Relaxed point defects in GaAlN2 (F-43m)

Each is one defect in a periodic cell, named by the atoms that it adds and removes. Nearby atoms may have rearranged, and its site needn't be the most stable one. Unless it was free, the lattice is the bulk crystal's, which may come from another functional.

C in place of one N atom (Al24CGa24N47, charge +1, atomic moments summing to 1.5 μB), loosely relaxed in r2SCAN:
96
Lattice="8.8685 4.4342 -4.4342 4.4342 -8.8685 -4.4342 -4.4342 -4.4342 -8.8685" pbc="T T T"
N 6.656 -8.823 -15.521
N 8.812 -6.649 -15.518
N 6.65 -4.485 -15.52
Ga 5.542 -9.991 -14.41
Al 7.761 -7.768 -14.398
Al 5.542 -5.547 -14.409
N 2.209 -11.088 -13.359
N 6.653 -6.655 -13.352
N 4.436 -8.87 -13.309
N 2.218 -6.655 -13.256
N 4.437 -4.438 -13.303
N 8.863 -4.442 -13.309
N 6.654 -2.226 -13.252
Ga 3.33 -9.972 -12.19
Al 1.106 -7.763 -12.204
Ga 5.547 -7.758 -12.189
Ga 7.759 -5.553 -12.188
Al 3.326 -5.546 -12.197
Al 5.544 -3.346 -12.189
Ga 1.148 -12.164 -12.143
Ga 3.327 -1.167 -12.136
N 2.215 -8.821 -11.092
N 0.044 -6.652 -11.09
N 4.386 -6.653 -11.089
N 8.925 -6.655 -11.086
N 2.217 -4.486 -11.087
N 11.072 -4.481 -11.105
N 6.66 -4.392 -11.086
N 4.496 -2.246 -11.061
N 8.818 -2.218 -11.089
N 6.656 -0.056 -11.078
Ga 1.123 -9.973 -9.974
Ga -1.103 -7.768 -9.99
Al 3.326 -7.757 -9.98
Ga 7.758 -7.756 -9.985
Al 1.102 -5.542 -9.98
Ga 5.548 -5.548 -9.982
Al 9.976 -5.537 -9.977
Al -1.103 -3.329 -9.979
Ga 3.321 -3.341 -9.966
Al 7.764 -3.332 -9.975
Al 5.545 -1.119 -9.96
N 4.43 -8.87 -8.873
N 2.211 -6.65 -8.926
N -0.007 -4.435 -8.872
N 4.442 -4.436 -8.873
N 8.874 -4.437 -8.87
C 13.258 -4.417 -8.888
N 6.66 -2.222 -8.914
N 4.437 -0.005 -8.869
N 8.864 0.002 -8.865
N 6.657 -6.654 -8.823
N 2.217 -2.221 -8.821
N 11.073 -2.204 -8.827
N 6.65 2.213 -8.823
Al 3.322 -9.968 -7.771
Ga 1.104 -7.751 -7.769
Al 5.532 -7.753 -7.777
Al -1.101 -5.545 -7.762
Ga 3.316 -5.53 -7.778
Al 7.761 -5.542 -7.766
Al 1.103 -3.327 -7.765
Ga 5.547 -3.327 -7.76
Al 9.976 -3.33 -7.77
Al 3.327 -1.111 -7.761
Ga 7.76 -1.118 -7.754
Al 5.542 1.101 -7.76
N 8.82 -6.652 -6.655
N 4.482 -6.623 -6.685
N 6.656 -4.485 -6.653
N 2.211 -4.382 -6.658
N 0.044 -2.217 -6.655
N 4.386 -2.22 -6.654
N 8.924 -2.221 -6.652
N 2.218 -0.052 -6.653
N 6.653 0.045 -6.651
N 8.813 2.212 -6.658
Ga 3.311 -7.713 -5.598
Ga 1.105 -5.538 -5.556
Al 5.532 -5.532 -5.555
Al 3.326 -3.328 -5.55
Ga 7.758 -3.323 -5.551
Ga -1.102 -3.317 -5.538
Al 1.106 -1.104 -5.545
Ga 5.547 -1.118 -5.55
Al 7.762 1.092 -5.539
N 2.216 -2.215 -4.486
N 6.658 2.215 -4.484
N 4.431 -4.435 -4.438
N 4.437 0.003 -4.438
Al 3.323 -5.538 -3.339
Ga 1.124 -3.333 -3.335
Ga 3.33 -1.117 -3.335
Ga 5.543 1.104 -3.316
N 2.21 0.053 -2.221
Ga 1.147 -1.16 -1.146

C in place of one N atom (Al24CGa24N47, atomic moments summing to 0.7 μB), relaxed in r2SCAN:
96
Lattice="8.8685 4.4342 -4.4342 4.4342 -8.8685 -4.4342 -4.4342 -4.4342 -8.8685" pbc="T T T"
N 6.628 -8.823 -15.504
N 8.822 -6.671 -15.539
N 6.655 -4.486 -15.52
Ga 5.537 -9.983 -14.409
Al 7.756 -7.775 -14.415
Al 5.541 -5.544 -14.411
N 2.233 -11.075 -13.36
N 6.655 -6.652 -13.356
N 4.436 -8.863 -13.3
N 2.219 -6.655 -13.256
N 4.436 -4.435 -13.304
N 6.67 -2.233 -13.248
Ga 1.166 -12.204 -12.199
Ga 3.332 -9.972 -12.194
Al 1.108 -7.766 -12.202
Ga 5.549 -7.756 -12.193
Al 3.326 -5.543 -12.197
Ga 7.759 -5.548 -12.195
Al 5.538 -3.33 -12.191
Ga 3.3 -1.13 -12.178
N 2.218 -8.822 -11.089
N 0.049 -6.656 -11.092
N 4.387 -6.651 -11.088
N 8.916 -6.657 -11.092
N 2.214 -4.49 -11.087
N 11.06 -4.486 -11.109
N 6.655 -4.388 -11.088
N 4.479 -2.238 -11.069
N 8.823 -2.22 -11.087
N 6.672 -0.058 -11.071
Ga 1.12 -9.989 -9.988
Ga -1.102 -7.767 -9.987
Al 3.327 -7.759 -9.978
Ga 7.76 -7.759 -9.981
Al 1.104 -5.543 -9.981
Ga 5.546 -5.544 -9.98
Al 9.972 -5.544 -9.978
Al -1.098 -3.324 -9.982
Ga 3.319 -3.331 -9.977
Al 7.764 -3.33 -9.977
Al 5.538 -1.116 -9.977
N 0 -8.882 -8.884
N 4.434 -8.869 -8.871
N 2.213 -6.65 -8.925
N -0.001 -4.436 -8.87
N 4.434 -4.435 -8.872
N 8.867 -4.437 -8.871
C 13.247 -4.435 -8.867
N 6.656 -2.219 -8.919
N 4.435 -0.004 -8.872
N 6.655 -6.653 -8.824
N 2.213 -2.22 -8.818
N 11.062 -2.201 -8.823
N 6.654 2.214 -8.821
Al 3.324 -9.967 -7.76
Ga 1.105 -7.757 -7.771
Al 5.538 -7.755 -7.764
Al -1.096 -5.547 -7.758
Ga 3.321 -5.541 -7.767
Al 7.763 -5.544 -7.764
Al 1.104 -3.326 -7.764
Ga 5.546 -3.328 -7.763
Al 9.972 -3.331 -7.764
Al 3.326 -1.111 -7.764
Ga 7.759 -1.112 -7.759
Al 5.541 1.103 -7.764
N 8.82 -6.653 -6.654
N 4.477 -6.637 -6.671
N 6.654 -4.484 -6.654
N 2.213 -4.382 -6.657
N 0.049 -2.215 -6.651
N 4.386 -2.22 -6.656
N 8.916 -2.216 -6.651
N 2.219 -0.051 -6.653
N 6.656 0.049 -6.655
N 8.824 2.233 -6.636
Ga 3.301 -7.748 -5.565
Al 5.538 -5.544 -5.552
Ga 5.55 -1.115 -5.552
Ga 1.106 -5.537 -5.548
Ga -1.101 -3.32 -5.539
Al 3.327 -3.33 -5.548
Ga 7.76 -3.326 -5.548
Al 1.108 -1.105 -5.542
Al 7.757 1.108 -5.533
N 2.218 -2.218 -4.485
N 6.628 2.196 -4.486
N 0.002 -4.424 -4.424
N 4.434 -4.438 -4.439
N 4.437 -0.008 -4.444
Al 3.324 -5.548 -3.341
Ga 1.122 -3.319 -3.318
Ga 3.333 -1.113 -3.335
Ga 5.537 1.102 -3.324
N 2.233 0.055 -2.232
Ga 1.166 -1.105 -1.105

C in place of one N atom (Al52CGa52N103, charge -1), relaxed in r2SCAN:
208
Lattice="13.3027 -4.4342 0 0 -13.3027 -4.4342 -4.4342 0 -13.3027" pbc="T T T"
Ga 3.323 -14.414 -16.625
Al 7.761 -14.418 -16.63
Ga -3.335 -12.205 -16.634
Al 1.103 -12.197 -16.628
N 4.481 -15.518 -15.518
N 8.821 -15.496 -15.497
N -2.194 -13.35 -15.495
N 2.217 -13.252 -15.518
N 6.65 -13.349 -15.519
N 0.059 -11.082 -15.512
N 4.383 -11.086 -15.518
N 2.222 -8.918 -15.515
N -2.21 -8.81 -15.516
Al 7.762 -16.631 -14.42
Ga 1.11 -14.413 -14.413
Al 5.541 -14.409 -14.412
Ga -1.105 -12.189 -14.407
Al 3.327 -12.196 -14.408
Ga 7.759 -12.189 -14.416
Ga -3.32 -9.972 -14.411
Al 1.111 -9.974 -14.404
Ga 5.545 -9.979 -14.413
Al -1.102 -7.757 -14.408
Ga 3.331 -7.759 -14.409
Al 7.762 -7.753 -14.409
Al -3.326 -5.535 -14.41
Ga 1.122 -5.546 -14.415
N 6.649 -15.519 -13.353
N -2.212 -6.644 -13.352
N 0.007 -13.303 -13.294
N 4.433 -13.303 -13.302
N 8.872 -13.29 -13.299
N 2.219 -11.088 -13.348
N 6.652 -11.085 -13.252
N 0.004 -8.864 -13.299
N 4.43 -8.878 -13.297
N 8.869 -8.868 -13.303
N 2.223 -6.653 -13.25
N 6.629 -6.674 -13.349
N 0.013 -4.439 -13.306
N 4.435 -4.434 -13.303
N -2.194 -2.24 -13.256
N -2.212 -11.078 -13.247
Al 9.976 -16.629 -12.202
Al 3.326 -14.411 -12.196
Ga 7.758 -14.411 -12.2
Ga 1.113 -12.192 -12.186
Al 5.541 -12.195 -12.197
Ga 9.981 -12.181 -12.191
Al -1.105 -9.971 -12.193
Ga 3.323 -9.984 -12.185
Al 7.76 -9.969 -12.196
Al 1.111 -7.759 -12.193
Ga 5.542 -7.762 -12.186
Ga -1.107 -5.537 -12.192
Al 3.334 -5.54 -12.194
Ga 7.769 -5.534 -12.202
Al -3.328 -3.318 -12.196
Ga 1.114 -3.321 -12.193
Al 5.549 -3.327 -12.196
Al -1.116 -1.107 -12.196
N 8.918 -15.515 -11.092
N 2.218 -13.356 -11.083
N -2.216 -13.25 -11.087
N 6.653 -13.252 -11.09
N -0.05 -11.084 -11.083
N 4.484 -11.091 -11.082
N 8.816 -11.08 -11.085
N -2.218 -8.91 -11.087
N 6.646 -8.926 -11.079
N 2.216 -8.821 -11.082
N 4.377 -6.657 -11.08
N 8.916 -6.674 -11.062
N 0.052 -6.647 -11.086
N 2.218 -4.485 -11.085
N -2.215 -4.384 -11.083
N 6.628 -4.387 -11.063
N -0.046 -2.218 -11.085
Ga 5.548 -14.417 -9.987
Al 9.973 -14.405 -9.98
Al -1.107 -12.195 -9.971
Ga 3.321 -12.196 -9.976
Al 7.759 -12.192 -9.978
Ga 1.11 -9.98 -9.974
Al 5.537 -9.978 -9.971
Ga 9.975 -9.972 -9.978
Al 3.325 -7.765 -9.971
Ga 7.753 -7.761 -9.974
Ga -1.114 -7.75 -9.982
Ga 5.541 -5.55 -9.976
Al 1.108 -5.539 -9.974
Al 9.976 -5.541 -9.983
Al -1.107 -3.325 -9.975
Ga 3.324 -3.324 -9.979
N 11.081 -15.512 -8.926
N -0.001 -13.303 -8.868
N 4.441 -13.308 -8.877
N 8.865 -13.298 -8.873
N 6.649 -11.087 -8.916
N -0.005 -8.86 -8.875
N 4.43 -8.872 -8.864
N 8.864 -8.873 -8.858
N 2.212 -6.654 -8.917
N -0.001 -4.435 -8.867
N 4.424 -4.439 -8.864
N 8.869 -4.434 -8.869
N -2.215 -2.219 -8.914
N 6.653 -15.521 -8.827
N 2.217 -11.087 -8.819
N 11.081 -11.081 -8.819
N 6.645 -6.657 -8.811
N 2.216 -2.219 -8.818
Ga 9.976 -16.622 -7.765
Ga 3.326 -14.418 -7.763
Al 7.758 -14.407 -7.766
Al 1.104 -12.197 -7.751
Ga 5.54 -12.193 -7.757
Al 9.97 -12.192 -7.763
Ga -1.115 -9.973 -7.76
Al 3.323 -9.979 -7.757
Ga 7.751 -9.98 -7.753
Ga 1.107 -7.761 -7.755
Al 5.538 -7.766 -7.759
Ga 9.979 -7.757 -7.758
Ga 3.319 -5.552 -7.756
Al -1.109 -5.54 -7.761
Al 7.762 -5.542 -7.767
Al 1.106 -3.328 -7.761
Ga 5.544 -3.327 -7.765
Ga -1.111 -1.112 -7.756
N 8.812 -15.514 -6.659
N 6.649 -13.352 -6.653
N 2.238 -13.258 -6.674
N 11.078 -13.244 -6.655
N 0.045 -11.064 -6.672
N 2.215 -8.917 -6.651
N -0.054 -6.653 -6.653
N 8.817 -6.651 -6.652
N 6.65 -4.486 -6.657
N 2.215 -4.389 -6.653
N 0.051 -2.219 -6.65
N 4.385 -2.222 -6.656
N 4.384 -11.086 -6.65
N 8.914 -11.084 -6.649
N 11.084 -8.919 -6.65
N 6.648 -8.82 -6.646
N 4.482 -6.654 -6.649
Ga 7.757 -3.322 -5.556
Ga 12.201 -16.638 -5.531
Al 5.538 -14.41 -5.542
Ga 9.972 -14.408 -5.548
Al 3.316 -12.199 -5.539
Ga 7.751 -12.189 -5.544
Al 12.194 -12.2 -5.54
Al 1.105 -9.986 -5.538
Ga 5.542 -9.981 -5.541
Al 9.974 -9.975 -5.54
Ga 3.323 -7.763 -5.543
Al 7.763 -7.762 -5.541
Ga 1.11 -5.551 -5.547
Al 5.544 -5.544 -5.544
Ga 9.982 -5.544 -5.548
Ga -1.111 -3.323 -5.543
Al 3.329 -3.332 -5.544
Al 1.105 -1.108 -5.536
N 6.653 -15.519 -4.487
N 2.239 -11.065 -4.479
N 11.084 -11.086 -4.484
N 6.656 -6.65 -4.484
N 2.221 -2.225 -4.492
N 11.061 -15.496 -4.387
N 4.435 -13.304 -4.433
N 8.859 -13.295 -4.434
N 6.649 -11.084 -4.38
N -0.001 -8.868 -4.433
N 4.443 -8.861 -4.429
N 8.868 -8.869 -4.433
N 2.219 -6.653 -4.385
N 11.085 -6.652 -4.387
N 0 -4.443 -4.441
N 4.438 -4.438 -4.439
N 8.864 -4.431 -4.446
Ga 9.979 -12.193 -3.323
Ga 3.329 -9.977 -3.319
Al 7.761 -9.976 -3.325
Ga 12.191 -9.98 -3.322
Al 1.108 -7.765 -3.327
Ga 5.553 -7.755 -3.32
Al 9.978 -7.761 -3.327
Al 3.332 -5.544 -3.329
Ga 7.766 -5.545 -3.326
Al 12.196 -5.541 -3.318
Ga 1.113 -3.33 -3.328
Al 5.546 -3.329 -3.332
N 11.085 -8.822 -2.218
N 8.92 -6.654 -2.217
N 0.053 -6.65 -2.218
N 4.392 -6.649 -2.217
N 2.225 -4.49 -2.222
N 11.063 -4.48 -2.24
N 6.659 -4.385 -2.222
N -0.048 -2.241 -2.24
N 4.493 -2.222 -2.224
Al 9.986 -5.54 -1.105
Ga 3.331 -3.327 -1.114
Al 7.767 -3.326 -1.108
Ga 1.098 -1.102 -1.099
C 0 -0.001 0.001
